Relaxed surfaces of La3Sc2Ga3O12 (Ia-3d)

Miller indices refer to the conventional cell with roughly a = 12.8 Å. A slab's termination, or an adsorbate's site, needn't be the most stable one. Unless it was free, the lattice is the bulk crystal's, which may come from another functional.

A (210) slab (48 Ga, 48 La, 192 O and 32 Sc atoms), relaxed in PBEsol with the first 130 atoms held:
320
Lattice="12.7979 0 0 0 28.617 0 0 0 26.9313" pbc="T T F"
O 2.801 6.901 11.349
O 3.598 21.209 11.349
O 10.85 3.301 11.395
La 0 11.447 11.445
Ga 6.399 11.447 11.445
O 5.147 12.83 11.364
O 8.346 17.61 11.395
Ga 0 25.755 11.445
La 6.399 25.755 11.445
O 1.252 27.138 11.364
O 10.289 10.957 11.646
O 8.908 25.266 11.646
O 0.691 9.099 11.671
O 11.546 13.543 11.721
O 5.708 23.408 11.671
O 7.651 27.852 11.721
O 5.708 9.813 12.028
O 0.691 24.121 12.028
O 6.798 7.152 12.103
O 12.399 21.461 12.103
La 3.199 2.146 12.16
Ga 9.598 2.146 12.16
O 6.798 4.295 12.218
Ga 1.6 5.723 12.16
La 4.799 5.723 12.16
Ga 7.999 5.723 12.16
La 11.198 5.723 12.16
La 3.199 9.301 12.16
Ga 9.598 9.301 12.16
Sc 3.199 12.878 12.16
Sc 9.598 12.878 12.16
La 3.199 16.455 12.16
Ga 9.598 16.455 12.16
O 12.399 18.603 12.218
La 1.6 20.032 12.16
Ga 4.799 20.032 12.16
La 7.999 20.032 12.16
Ga 11.198 20.032 12.16
La 3.199 23.609 12.16
Ga 9.598 23.609 12.16
Sc 3.199 27.186 12.16
Sc 9.598 27.186 12.16
O 5.708 1.634 12.293
O 0.691 15.943 12.293
O 0.691 2.347 12.65
O 7.651 12.212 12.6
O 5.708 16.656 12.65
O 11.546 26.521 12.6
O 10.289 0.489 12.675
O 8.908 14.798 12.675
La 0 0 12.876
Ga 6.399 0 12.876
O 10.85 8.146 12.926
Ga 0 14.308 12.876
La 6.399 14.308 12.876
O 8.346 22.454 12.926
O 2.801 4.546 12.971
O 1.252 12.925 12.956
O 3.598 18.854 12.971
O 5.147 27.234 12.956
O 0.399 6.534 13.338
O 6 20.843 13.338
O 2.509 0.133 13.388
O 3.89 14.441 13.388
O 8.346 9.381 13.543
O 10.85 23.69 13.543
O 9.2 5.781 13.589
O 4.451 7.789 13.639
Sc 0 8.585 13.591
Sc 6.399 8.585 13.591
O 3.598 11.389 13.593
O 9.997 20.09 13.589
O 1.947 22.098 13.639
Sc 0 22.894 13.591
Sc 6.399 22.894 13.591
O 2.801 25.698 13.593
O 8.908 2.729 13.794
O 12.399 10.636 13.844
O 10.289 17.037 13.794
O 6.798 24.944 13.844
O 11.546 4.245 14.226
O 9.997 12.624 14.211
O 7.651 18.553 14.226
O 9.2 26.933 14.211
Ga 0 2.862 14.307
La 6.399 2.862 14.307
O 1.947 9.024 14.257
La 0 17.17 14.307
Ga 6.399 17.17 14.307
O 4.451 23.333 14.257
O 7.09 0.514 14.533
O 3.89 2.372 14.508
O 12.107 14.823 14.533
O 2.509 16.681 14.508
O 5.147 4.958 14.583
O 1.252 19.266 14.583
O 12.107 1.228 14.889
O 7.09 15.536 14.889
Ga 3.199 0.715 15.022
La 9.598 0.715 15.022
Sc 3.199 4.293 15.022
Sc 9.598 4.293 15.022
Ga 3.199 7.87 15.022
La 9.598 7.87 15.022
La 1.6 11.447 15.022
Ga 4.799 11.447 15.022
La 7.999 11.447 15.022
Ga 11.198 11.447 15.022
O 6 12.875 14.964
Ga 3.199 15.024 15.022
La 9.598 15.024 15.022
Sc 3.199 18.601 15.022
Sc 9.598 18.601 15.022
Ga 3.199 22.178 15.022
La 9.598 22.178 15.022
Ga 1.6 25.755 15.022
La 4.799 25.755 15.022
Ga 7.999 25.755 15.022
La 11.198 25.755 15.022
O 0.399 27.184 14.964
O 6 10.018 15.08
O 0.399 24.327 15.08
O 7.09 7.358 15.155
O 12.107 21.666 15.155
O 1.252 3.627 15.461
O 2.509 6.213 15.536
O 12.107 8.071 15.511
O 5.147 17.936 15.461
O 3.89 20.521 15.536
O 7.09 22.379 15.511
O 1.921 10.69 7.899
O 4.478 24.999 7.899
O 3.53 0.197 8.049
O 11.107 12.272 8.003
O 2.869 14.506 8.049
O 8.09 26.58 8.003
O 9.772 8.873 8.07
Sc 0.161 11.476 8.124
Sc 6.322 11.705 8.111
O 9.425 23.181 8.07
Sc 6.237 25.784 8.124
Sc 0.077 26.014 8.111
O 10.448 5.605 8.213
O 6.834 13.504 8.198
O 8.749 19.914 8.213
O 12.363 27.812 8.198
O 9.943 1.242 8.601
O 2.571 5.27 8.589
La 12.693 5.62 8.58
O 7.567 7.052 8.591
O 4.544 11.851 8.596
O 9.253 15.551 8.601
O 3.828 19.578 8.589
La 6.504 19.929 8.58
O 11.63 21.36 8.591
O 1.855 26.159 8.596
O 12.088 3.496 8.937
O 7.109 17.804 8.937
Ga 6.62 5.614 9.034
O 1.256 7.664 8.956
Ga 12.577 19.922 9.034
O 5.143 21.972 8.956
O 7.157 3.957 9.058
Sc 9.632 7.228 9.12
O 12.04 18.265 9.058
Sc 9.565 21.537 9.12
La 1.723 0.028 9.223
La 9.717 3.593 9.167
Ga 3.161 10.713 9.181
La 9.781 10.7 9.173
La 4.676 14.337 9.223
La 9.48 17.901 9.167
Ga 3.238 25.021 9.181
La 9.416 25.009 9.173
Ga 4.761 0.06 9.347
La 11.144 14.284 9.286
Ga 1.638 14.368 9.347
La 8.053 28.592 9.286
Ga 11.173 0.123 9.35
O 6.093 1.298 9.384
Sc 3.1 7.143 9.367
Ga 8.023 14.431 9.35
O 0.306 15.607 9.384
Sc 3.299 21.452 9.367
Ga 3.035 3.85 9.516
O 12.207 10.179 9.454
O 0.543 12.842 9.495
Ga 3.364 18.159 9.516
O 6.99 24.487 9.454
O 5.856 27.151 9.495
O 3.944 9.028 9.678
O 7.062 10.896 9.72
O 2.455 23.336 9.678
O 12.135 25.205 9.72
O 5.126 6.416 9.767
O 1.273 20.725 9.767
O 1.977 2.468 10.003
Ga 0.031 8.515 10.016
O 4.422 16.776 10.003
Ga 6.368 22.824 10.016
O 11.557 7.188 10.144
La 6.537 8.513 10.084
O 7.64 21.496 10.144
La 12.659 22.822 10.084
O 9.141 13.165 10.176
O 10.055 27.473 10.176
O 12.453 0.822 10.514
O 6.744 15.13 10.514
Sc 6.464 2.786 10.64
O 8.838 8.706 10.616
Sc 12.732 17.095 10.64
O 10.358 23.015 10.616
Sc 12.748 2.867 10.673
O 4.444 3.708 10.669
Sc 6.449 17.176 10.673
O 1.955 18.017 10.669
O 3.57 0.099 10.849
O 8.351 2.089 10.826
O 9.169 5.667 10.752
O 2.829 14.407 10.849
O 10.845 16.398 10.826
O 10.028 19.976 10.752
O 2.595 11.257 10.942
O 3.804 25.565 10.942
O 0.469 4.925 10.964
O 5.93 19.234 10.964
Ga 6.348 5.741 15.748
Ga 0.051 20.05 15.748
La 0.034 5.776 15.809
O 1.991 13.864 15.83
La 6.365 20.084 15.809
O 4.408 28.172 15.83
O 7.659 4.437 15.942
O 9.984 10.269 15.886
O 11.537 18.745 15.942
O 9.213 24.577 15.886
O 10.31 5.891 16.232
O 8.887 20.2 16.232
O 12.3 12.267 16.257
O 6.897 26.575 16.257
O 1.895 0.748 16.378
O 4.504 15.056 16.378
Sc 6.348 0.053 16.494
O 9.855 2.809 16.497
O 3.652 11.563 16.466
O 8.388 13.403 16.546
Sc 6.413 14.267 16.509
Sc 0.051 14.362 16.494
O 9.342 17.117 16.497
O 2.747 25.871 16.466
O 10.808 27.712 16.546
Sc 12.783 28.576 16.509
O 5.955 2.084 16.681
O 3.801 8.443 16.725
O 0.444 16.393 16.681
O 2.598 22.752 16.725
La 6.304 8.547 17.106
O 1.263 10.065 17.053
La 0.095 22.856 17.106
O 5.136 24.374 17.053
O 8.35 0.425 17.247
O 3.486 4.088 17.153
Ga 0.09 8.608 17.154
O 10.846 14.733 17.247
O 2.913 18.396 17.153
Ga 6.309 22.917 17.154
O 5.567 6.366 17.312
O 0.832 20.674 17.312
Ga 11.365 2.968 17.415
Ga 7.832 17.277 17.415
O 8.882 8.014 17.587
O 7.694 10.641 17.555
Ga 9.862 13.278 17.626
O 10.314 22.323 17.587
O 11.503 24.95 17.555
Ga 9.334 27.587 17.626
La 1.571 2.681 17.676
O 12.5 4.301 17.71
O 1.062 7.138 17.7
La 4.828 16.989 17.676
O 6.697 18.61 17.71
O 5.337 21.447 17.7
O 12.294 1.474 17.821
Ga 9.398 6.261 17.785
La 3.261 6.36 17.762
Sc 9.751 9.98 17.838
Sc 3.198 10.226 17.825
O 6.903 15.782 17.821
Ga 9.799 20.569 17.785
La 3.138 20.668 17.762
Sc 9.446 24.288 17.838
Sc 3.201 24.534 17.825
Ga 4.727 2.786 17.965
La 7.786 3.153 18.046
La 3.061 13.643 18.039
Ga 1.672 17.094 17.965
La 11.411 17.462 18.046
La 3.338 27.951 18.039
O 5.667 13.124 18.113
O 0.732 27.433 18.113
O 11.603 9.41 18.232
Ga 6.201 11.46 18.219
O 0.739 13.679 18.248
O 7.594 23.718 18.232
Ga 0.198 25.768 18.219
O 5.66 27.987 18.248
O 3.428 1.642 18.599
O 5.137 10.048 18.592
La 0.072 11.571 18.558
O 10.286 11.848 18.583
O 2.971 15.95 18.599
O 1.262 24.357 18.592
La 6.327 25.879 18.558
O 8.91 26.157 18.583
O 9.049 4.912 18.816
O 10.148 19.221 18.816
O 2.392 11.557 19.002
O 4.007 25.865 19.002
O 5.917 3.562 19.057
O 0.482 17.871 19.057

A (211) slab (24 Ga, 24 La, 96 O and 16 Sc atoms), relaxed in PBEsol with the first 68 atoms held:
160
Lattice="11.0833 0 0 0 18.099 0 0 0 26.6462" pbc="T T F"
O 9.79 3.636 11.182
O 4.249 5.414 11.182
O 2.343 10.708 11.196
O 7.884 16.44 11.196
O 6.835 3.755 11.25
O 1.293 5.295 11.25
O 4.586 12.479 11.301
O 10.127 14.669 11.301
O 9.142 0.889 11.64
O 3.6 8.161 11.64
La 2.771 3.394 11.739
La 8.312 5.656 11.739
Ga 2.771 12.443 11.739
Ga 8.312 14.705 11.739
O 3.6 1.095 11.998
O 9.142 7.954 11.998
O 8.345 10.915 12.204
O 2.803 16.234 12.204
Sc 1.847 0 12.392
Sc 7.389 0 12.392
Ga 10.16 2.262 12.392
Ga 4.618 6.787 12.392
Sc 1.847 9.049 12.392
Sc 7.389 9.049 12.392
Ga 10.16 11.312 12.392
Ga 4.618 15.837 12.392
O 0.891 1.865 12.579
O 6.433 7.184 12.579
O 5.636 10.145 12.786
O 0.094 17.004 12.786
Ga 6.465 3.394 13.045
Ga 0.924 5.656 13.045
La 6.465 12.443 13.045
La 0.924 14.705 13.045
O 0.094 9.938 13.143
O 5.636 17.21 13.143
O 4.65 3.43 13.482
O 10.192 5.62 13.482
O 2.402 12.804 13.533
O 7.943 14.344 13.533
O 6.893 1.659 13.588
O 1.352 7.39 13.588
O 10.529 12.685 13.601
O 4.987 14.463 13.601
O 1.941 4.318 13.859
O 7.483 4.731 13.859
O 2.803 9.82 14.101
O 8.345 17.329 14.101
O 9.732 2.659 14.165
O 4.19 6.39 14.165
O 2.343 0.206 14.426
La 4.618 1.131 14.351
La 10.16 7.918 14.351
O 7.884 8.843 14.426
Ga 4.618 10.181 14.351
Ga 10.16 16.968 14.351
O 4.987 11.915 14.936
O 10.529 15.233 14.936
La 0.924 2.262 15.004
Sc 3.694 4.525 15.004
Sc 9.236 4.525 15.004
La 6.465 6.787 15.004
La 0.924 11.312 15.004
Sc 3.694 13.574 15.004
Sc 9.236 13.574 15.004
La 6.465 15.837 15.004
O 7.943 11.915 15.072
O 2.402 15.233 15.072
Ga 2.836 12.528 8.324
O 1.037 12.556 8.283
O 6.579 14.593 8.283
Ga 8.378 14.621 8.324
O 3.168 10.766 8.513
O 8.709 16.382 8.513
O 9.376 13.194 8.575
O 3.834 13.954 8.575
O 10.111 1.377 8.971
O 4.569 7.672 8.971
O 6.118 11.605 9.207
O 0.577 15.543 9.207
O 9.806 9.391 9.256
La 0.851 10.45 9.304
La 6.392 16.698 9.304
O 4.265 17.758 9.256
Ga 0.732 1.501 9.53
O 1.359 3.176 9.548
O 6.901 5.873 9.548
Ga 6.274 7.548 9.53
La 8.306 11.298 9.726
Sc 5.576 13.465 9.716
Sc 0.034 13.683 9.716
La 2.764 15.851 9.726
O 4.488 2.832 9.849
O 10.029 6.217 9.849
La 8.241 2.117 9.94
La 2.7 6.932 9.94
Sc 5.508 4.472 10.036
Sc 11.05 4.577 10.036
O 1.346 0.008 10.285
O 6.888 9.041 10.285
La 4.657 10.245 10.321
La 10.198 16.903 10.321
Ga 4.586 1.04 10.4
Ga 10.128 8.01 10.4
O 6.514 0.771 10.551
O 0.972 8.278 10.551
O 10.611 11.787 10.642
O 5.069 15.362 10.642
O 7.355 13.394 10.86
O 1.813 13.755 10.86
O 10.628 0.18 15.527
O 5.086 8.869 15.527
O 3.239 2.632 15.734
O 8.781 6.418 15.734
Ga 8.274 10.174 15.712
Ga 2.732 16.974 15.712
La 8.377 1.187 15.828
La 2.835 7.862 15.828
O 10.122 9.831 15.897
O 4.58 17.317 15.897
O 10.96 4.236 16.07
O 5.418 4.814 16.07
O 10.723 12.903 16.228
O 5.181 14.245 16.228
O 6.036 1.667 16.355
O 8.201 3.447 16.398
O 2.66 5.602 16.398
O 0.494 7.383 16.355
O 2.498 12.673 16.516
O 8.04 14.476 16.516
La 6.35 12.469 16.927
La 0.808 14.68 16.927
Ga 6.441 3.513 16.992
Ga 0.899 5.537 16.992
O 1.687 9.979 17.086
O 7.174 10.291 17.147
O 1.632 16.857 17.147
O 7.229 17.17 17.086
O 1.119 1.713 17.337
O 6.661 7.337 17.337
Ga 3.023 11.154 17.384
Ga 8.565 15.994 17.384
Sc 0.026 0.082 17.5
Sc 5.396 0.184 17.479
Sc 10.938 8.865 17.479
Sc 5.567 8.968 17.5
Ga 2.876 2.274 17.682
Ga 8.417 6.776 17.682
O 9.493 1.199 17.797
O 3.951 7.85 17.797
O 4.67 10.964 17.96
O 10.212 16.184 17.96
O 3.865 0.857 18.264
O 9.407 8.193 18.264
La 9.897 3.691 18.377
La 4.356 5.358 18.377
O 5.826 3.718 18.632
O 2.874 3.822 18.56
O 8.415 5.227 18.56
O 0.284 5.332 18.632

A (210) slab (48 Ga, 48 La, 192 O and 32 Sc atoms), relaxed in PBEsol with the first 124 atoms held:
320
Lattice="12.7979 0 0 0 28.617 0 0 0 27.1346" pbc="T T F"
O 5.708 11.961 11.623
O 8.908 13.819 11.598
O 0.691 26.27 11.623
O 10.289 28.128 11.598
O 11.546 2.096 11.673
O 7.651 16.405 11.673
O 0.691 12.674 11.98
O 5.708 26.983 11.98
Sc 3.199 1.431 12.113
Sc 9.598 1.431 12.113
La 3.199 5.008 12.113
Ga 9.598 5.008 12.113
La 1.6 8.585 12.113
Ga 4.799 8.585 12.113
La 7.999 8.585 12.113
Ga 11.198 8.585 12.113
O 12.399 10.014 12.055
La 3.199 12.162 12.113
Ga 9.598 12.162 12.113
Sc 3.199 15.739 12.113
Sc 9.598 15.739 12.113
La 3.199 19.316 12.113
Ga 9.598 19.316 12.113
Ga 1.6 22.894 12.113
La 4.799 22.894 12.113
Ga 7.999 22.894 12.113
La 11.198 22.894 12.113
O 6.798 24.322 12.055
La 3.199 26.471 12.113
Ga 9.598 26.471 12.113
O 0.691 4.496 12.245
O 12.399 7.156 12.17
O 5.708 18.804 12.245
O 6.798 21.465 12.17
O 7.651 0.765 12.552
O 8.908 3.351 12.627
O 5.708 5.209 12.602
O 11.546 15.074 12.552
O 10.289 17.66 12.627
O 0.691 19.518 12.602
Ga 0 2.862 12.828
La 6.399 2.862 12.828
La 0 17.17 12.828
Ga 6.399 17.17 12.828
O 1.252 1.479 12.908
O 3.598 7.408 12.924
O 8.346 11.007 12.878
O 5.147 15.787 12.908
O 2.801 21.716 12.924
O 10.85 25.316 12.878
O 3.89 2.994 13.34
O 6 9.396 13.29
O 2.509 17.303 13.34
O 0.399 23.705 13.29
O 9.997 8.643 13.541
Sc 0 11.447 13.543
Sc 6.399 11.447 13.543
O 10.85 12.243 13.496
O 2.801 14.251 13.546
O 9.2 22.951 13.541
Sc 0 25.755 13.543
Sc 6.399 25.755 13.543
O 8.346 26.551 13.496
O 3.598 28.559 13.546
O 1.947 10.651 13.591
O 4.451 24.959 13.591
O 10.289 5.591 13.747
O 8.908 19.899 13.747
O 6.798 13.497 13.797
O 12.399 27.806 13.797
O 9.997 1.178 14.163
O 7.651 7.106 14.178
O 4.451 11.886 14.209
O 9.2 15.486 14.163
O 11.546 21.415 14.178
O 1.947 26.195 14.209
La 0 5.723 14.259
Ga 6.399 5.723 14.259
Ga 0 20.032 14.259
La 6.399 20.032 14.259
O 12.107 3.376 14.485
O 2.509 5.234 14.46
O 1.252 7.82 14.535
O 7.09 17.685 14.485
O 3.89 19.543 14.46
O 5.147 22.128 14.535
O 7.09 4.089 14.842
O 12.107 18.398 14.842
O 6 1.429 14.917
O 0.399 15.737 14.917
La 1.6 0 14.974
Ga 4.799 0 14.974
La 7.999 0 14.974
Ga 11.198 0 14.974
Ga 3.199 3.577 14.974
La 9.598 3.577 14.974
Sc 3.199 7.154 14.974
Sc 9.598 7.154 14.974
Ga 3.199 10.731 14.974
La 9.598 10.731 14.974
O 0.399 12.88 15.032
Ga 1.6 14.308 14.974
La 4.799 14.308 14.974
Ga 7.999 14.308 14.974
La 11.198 14.308 14.974
Ga 3.199 17.886 14.974
La 9.598 17.886 14.974
Sc 3.199 21.463 14.974
Sc 9.598 21.463 14.974
Ga 3.199 25.04 14.974
La 9.598 25.04 14.974
O 6 27.188 15.032
O 12.107 10.219 15.107
O 7.09 24.528 15.107
O 5.147 6.489 15.414
O 1.252 20.797 15.414
O 3.89 9.074 15.489
O 7.09 10.932 15.464
O 2.509 23.383 15.489
O 12.107 25.241 15.464
Ga 0 8.585 15.69
La 6.399 8.585 15.69
La 0 22.894 15.69
Ga 6.399 22.894 15.69
Sc 6.361 0.278 8.021
O 2.857 2.964 7.981
O 12.275 16.533 8.005
O 3.452 17.393 7.98
O 6.89 2.052 8.097
O 10.42 22.782 8.104
O 4.474 0.393 8.237
O 8.797 8.459 8.155
O 2.042 14.587 8.228
O 9.333 4.032 8.53
O 3.906 8.141 8.534
O 7.664 24.323 8.501
La 6.481 8.481 8.57
O 11.537 9.972 8.555
O 9.79 18.389 8.551
O 2.551 22.481 8.55
La 12.737 22.711 8.579
O 7.136 6.339 8.888
Ga 12.588 8.559 8.929
O 5.213 10.573 8.935
La 1.528 16.782 8.906
O 12.058 20.665 8.891
Ga 6.642 22.851 8.867
O 1.262 24.965 8.889
O 12.018 6.904 9.036
O 7.195 21.215 8.987
La 4.655 2.974 9.136
La 9.472 6.394 9.085
La 9.725 20.62 9.1
Ga 11.137 17.26 9.154
Ga 1.596 2.845 9.269
Ga 8.078 2.947 9.27
O 0.42 4.283 9.322
Sc 9.605 9.823 9.333
Sc 3.35 10.021 9.319
Ga 4.683 17.212 9.267
O 5.943 18.614 9.335
Sc 9.626 24.086 9.252
Sc 3.069 24.295 9.292
O 0.336 1.489 9.445
O 7.458 12.878 9.406
Ga 2.882 13.664 9.379
La 9.661 13.72 9.371
O 5.99 15.84 9.446
La 7.854 17.336 9.445
O 11.846 27.239 9.415
La 9.756 27.928 9.391
Ga 3.591 28.007 9.408
La 11.304 3.034 9.459
Ga 3.412 6.742 9.478
Ga 3.005 21.014 9.464
O 1.301 9.307 9.613
O 5.167 23.705 9.563
O 4.036 26.261 9.561
O 7.046 28.059 9.63
O 2.476 11.859 9.675
O 4.449 5.32 9.917
O 11.926 13.638 9.865
O 9.257 1.572 9.975
Ga 6.496 11.433 9.994
La 12.718 11.513 10.003
O 9.867 15.93 9.994
O 1.933 19.706 9.988
O 11.523 24.342 10.03
Ga 12.773 25.708 9.976
O 7.66 9.948 10.102
La 6.512 25.653 10.08
O 6.813 3.652 10.428
O 10.197 11.553 10.431
O 8.966 25.993 10.383
O 12.301 17.972 10.488
Sc 0.005 5.747 10.614
Sc 6.473 5.718 10.649
O 1.989 6.6 10.602
Sc 6.381 20.029 10.625
O 4.449 20.997 10.577
O 2.853 2.932 10.747
O 10.039 8.455 10.686
Sc 12.747 19.936 10.651
O 9.136 22.85 10.666
O 10.883 4.961 10.766
O 3.547 17.228 10.793
O 8.306 19.292 10.764
O 2.559 28.468 10.794
O 5.917 7.758 10.901
O 3.857 14.082 10.864
O 0.452 22.146 10.884
O 5.12 1.288 11.166
La 6.359 14.369 11.183
La 0.04 0.016 11.279
O 8.386 6.167 11.325
O 3.582 9.728 11.278
O 1.267 15.585 11.256
O 10.796 20.517 11.325
O 2.823 24.102 11.257
Ga 12.759 14.318 11.374
Ga 6.4 28.607 11.428
O 1.98 2.404 15.719
O 4.415 16.691 15.742
O 7.645 21.561 15.703
O 11.556 7.227 15.786
O 9.228 13.111 15.809
O 9.986 27.498 15.763
O 12.339 0.822 16.169
O 8.938 8.758 16.207
O 6.839 15.043 16.199
O 10.264 23.1 16.177
O 4.451 3.645 16.333
O 9.211 5.639 16.309
O 1.925 17.926 16.332
O 9.929 19.937 16.256
O 3.633 0.116 16.381
Sc 0.07 2.85 16.442
O 2.742 14.363 16.406
O 8.372 2.044 16.49
Sc 6.346 2.867 16.5
O 10.89 16.222 16.493
Sc 0.01 17.265 16.503
Sc 6.376 17.271 16.462
O 0.373 4.914 16.64
O 5.979 19.246 16.624
O 2.551 11.222 16.684
O 3.67 25.595 16.684
O 2.737 6.933 16.988
La 0.08 11.524 17.021
O 5.104 12.803 17.032
O 3.553 21.16 16.98
O 1.278 27.215 16.98
O 10.847 3.288 17.124
Ga 6.418 11.516 17.1
O 8.371 17.421 17.061
Ga 0.028 25.818 17.097
O 5.445 23.455 17.154
O 9.085 25.473 17.328
La 6.667 25.316 17.439
O 0.661 9.136 17.462
O 10.364 10.956 17.489
O 11.568 13.523 17.468
O 7.769 27.911 17.453
Ga 9.786 1.904 17.633
Ga 9.439 16.116 17.593
O 12.303 21.525 17.626
O 6.875 7.164 17.691
O 5.657 9.889 17.714
O 0.77 24.24 17.727
Sc 3.281 27.303 17.712
Sc 9.786 27.283 17.744
O 6.702 4.384 17.775
Ga 1.61 5.61 17.821
Ga 8.023 5.646 17.804
La 4.773 5.676 17.799
La 3.283 9.095 17.782
Sc 9.486 12.868 17.784
Sc 3.206 13.081 17.801
O 12.321 18.748 17.753
La 1.557 20.026 17.819
Ga 11.011 20.074 17.767
La 3.238 23.32 17.837
La 11.056 5.661 17.907
Ga 9.512 9.31 17.947
Ga 4.767 19.922 17.915
Ga 9.676 23.701 17.942
O 5.629 1.602 17.991
La 3.099 2.157 17.983
La 3.325 16.576 17.973
O 0.773 16.027 18.107
La 7.819 20.873 18.115
Ga 6.193 28.543 18.078
O 0.77 2.254 18.187
O 7.634 12.327 18.183
Ga 0.236 14.378 18.178
O 5.66 16.535 18.192
O 7.931 23.258 18.177
O 11.655 26.76 18.16
La 6.337 14.482 18.512
O 3.447 18.785 18.544
O 5.225 27.096 18.501
La 0.136 0.115 18.551
O 10.341 0.542 18.584
O 2.875 4.536 18.558
O 10.867 8.146 18.553
O 1.241 12.901 18.563
O 8.986 14.7 18.562
O 2.45 0.1 18.902
O 4.023 14.391 18.949
O 0.428 6.551 18.96
Sc 12.63 8.322 19.04
Sc 6.481 8.574 19.003
O 9.816 20.451 19.046
Sc 12.702 22.897 18.973
O 9.254 5.51 19.101
O 4.572 7.828 19.109
O 5.83 20.778 19.068
O 1.756 22.072 19.102
O 10.989 23.779 19.147
O 8.231 9.343 19.2

A (211) slab (24 Ga, 24 La, 96 O and 16 Sc atoms), relaxed in PBEsol with the first 58 atoms held:
160
Lattice="11.0833 0 0 0 18.099 0 0 0 26.0894" pbc="T T F"
La 0.924 2.262 11.642
Sc 3.694 4.525 11.642
Sc 9.236 4.525 11.642
La 6.465 6.787 11.642
La 0.924 11.312 11.642
O 4.987 11.915 11.574
Sc 3.694 13.574 11.642
Sc 9.236 13.574 11.642
O 10.529 15.233 11.574
La 6.465 15.837 11.642
O 7.943 11.915 11.711
O 2.402 15.233 11.711
O 10.588 0.206 12.22
O 5.046 8.843 12.22
La 8.312 1.131 12.295
La 2.771 7.918 12.295
Ga 8.312 10.181 12.295
Ga 2.771 16.968 12.295
O 3.199 2.659 12.481
O 8.741 6.39 12.481
O 10.127 9.82 12.545
O 4.586 17.329 12.545
O 10.989 4.318 12.788
O 5.448 4.731 12.788
O 2.402 12.685 13.045
O 7.943 14.463 13.045
O 6.037 1.659 13.058
O 0.495 7.39 13.058
O 10.529 12.804 13.113
O 4.987 14.344 13.113
O 8.28 3.43 13.164
O 2.739 5.62 13.164
O 1.753 9.938 13.503
O 7.295 17.21 13.503
Ga 6.465 3.394 13.601
Ga 0.924 5.656 13.601
La 6.465 12.443 13.601
La 0.924 14.705 13.601
O 7.295 10.145 13.861
O 1.753 17.004 13.861
O 0.956 1.865 14.067
O 6.498 7.184 14.067
Sc 0 0 14.255
Sc 5.542 0 14.255
Ga 2.771 2.262 14.255
Ga 8.312 6.787 14.255
Sc 0 9.049 14.255
Sc 5.542 9.049 14.255
Ga 2.771 11.312 14.255
Ga 8.312 15.837 14.255
O 4.586 10.915 14.442
O 10.127 16.234 14.442
O 9.33 1.095 14.649
O 3.788 7.954 14.649
La 10.16 3.394 14.908
La 4.618 5.656 14.908
Ga 10.16 12.443 14.908
Ga 4.618 14.705 14.908
O 1.101 4.882 7.992
O 1.976 10.807 8.047
O 7.494 16.302 8.038
O 7.388 3.749 8.124
O 4.34 5.239 8.069
O 8.925 0.926 8.203
O 4.642 12.692 8.175
O 10.192 14.475 8.166
La 2.939 3.612 8.279
La 8.292 5.701 8.431
O 3.604 8.212 8.539
Ga 3.102 12.003 8.631
Ga 8.646 15.133 8.636
O 8.28 10.93 8.713
O 2.738 16.235 8.708
O 8.994 7.887 8.844
O 3.393 1.271 8.87
Ga 4.54 6.753 8.988
Sc 2.022 9.075 9.03
Sc 7.474 18.019 9.014
Sc 1.88 0.055 9.15
O 0.718 1.766 9.221
Ga 10.007 1.868 9.169
O 6.413 7.187 9.184
Sc 7.389 9.017 9.168
Ga 9.927 11.161 9.301
Ga 4.382 15.973 9.291
La 6.416 12.421 9.481
La 0.877 14.734 9.478
O 0.194 16.995 9.53
Ga 0.923 5.562 9.629
O 5.763 10.182 9.559
Ga 6.584 3.397 9.693
O 0.009 9.881 9.833
O 5.542 17.273 9.791
O 10.157 5.537 10.115
O 4.786 3.469 10.229
O 1.315 7.341 10.198
O 2.387 12.863 10.167
O 7.93 14.302 10.179
O 6.92 1.603 10.275
O 10.483 12.593 10.3
O 4.947 14.566 10.306
O 1.963 4.261 10.577
O 7.493 4.818 10.617
O 8.373 17.29 10.735
O 9.684 2.618 10.848
La 10.158 7.868 10.844
O 2.793 9.881 10.808
La 4.593 1.205 10.858
O 4.199 6.423 10.928
Ga 4.643 10.169 10.975
Ga 10.209 16.963 10.984
O 2.29 0.202 11.14
O 7.847 8.848 11.14
O 3.779 0.878 14.984
O 9.348 8.163 15.015
O 6.026 3.692 15.387
O 0.517 5.336 15.429
O 8.369 12.467 15.37
O 2.828 14.695 15.366
O 3.161 3.597 15.547
O 8.721 5.536 15.637
O 10.586 10.738 15.598
O 5.05 16.403 15.607
O 5.51 13.362 15.847
O 11.058 13.773 15.855
O 2.425 11.852 15.981
O 7.966 15.316 15.988
O 6.467 0.687 16.073
O 0.858 8.314 16.1
La 8.237 10.202 16.122
La 2.717 17.015 16.11
Ga 8.315 1.088 16.236
Ga 2.744 7.997 16.218
O 0.457 -0.001 16.318
O 6.023 9.129 16.307
Sc 1.893 4.59 16.611
O 8.651 2.851 16.654
La 10.185 6.911 16.736
O 2.894 6.246 16.801
La 4.773 2.148 16.905
Sc 7.211 4.26 16.878
O 6.074 6.043 16.939
La 4.697 11.136 16.861
Sc 7.245 13.456 16.869
Sc 1.715 13.744 16.864
La 10.238 16.052 16.868
Ga 6.754 7.636 17.067
Ga 1.204 1.414 17.198
O 0.658 3.101 17.191
O 3.135 9.417 17.343
La 1.129 10.589 17.424
O 6.864 11.557 17.432
O 1.313 15.627 17.418
La 6.68 16.624 17.433
O 8.712 17.754 17.369
O 8.398 8.111 17.647
O 2.828 0.879 17.71
O 6.093 3.323 18.102
O 1.539 12.464 18.341
O 7.039 14.712 18.339
